Relaxed crystal structures

SmPt3Zn2 (P6/mmm), relaxed in r2SCAN:
{"group": "P6/mmm", "cell": {"a": 5.51, "c": 3.992}, "sites": [["Sm", "1a", 0, 0, 0], ["Pt", "3g", 0.5, 0, 0.5], ["Zn", "2c", "1/3", "2/3", 0]]}

SmPt3Cu2 (P6/mmm), relaxed in r2SCAN:
{"group": "P6/mmm", "cell": {"a": 5.371, "c": 4.057}, "sites": [["Sm", "1a", 0, 0, 0], ["Pt", "3g", 0.5, 0, 0.5], ["Cu", "2c", "1/3", "2/3", 0]]}

CaPt3Ga2 (P6/mmm), relaxed in r2SCAN:
{"group": "P6/mmm", "cell": {"a": 5.597, "c": 3.936}, "sites": [["Ca", "1a", 0, 0, 0], ["Pt", "3g", 0.5, 0, 0.5], ["Ga", "2c", "1/3", "2/3", 0]]}

BaPt3In2 (P6/mmm), relaxed in r2SCAN:
{"group": "P6/mmm", "cell": {"a": 6.053, "c": 4.318}, "sites": [["Ba", "1b", 0, 0, 0.5], ["Pt", "3g", 0.5, 0, 0.5], ["In", "2c", "1/3", "2/3", 0]]}
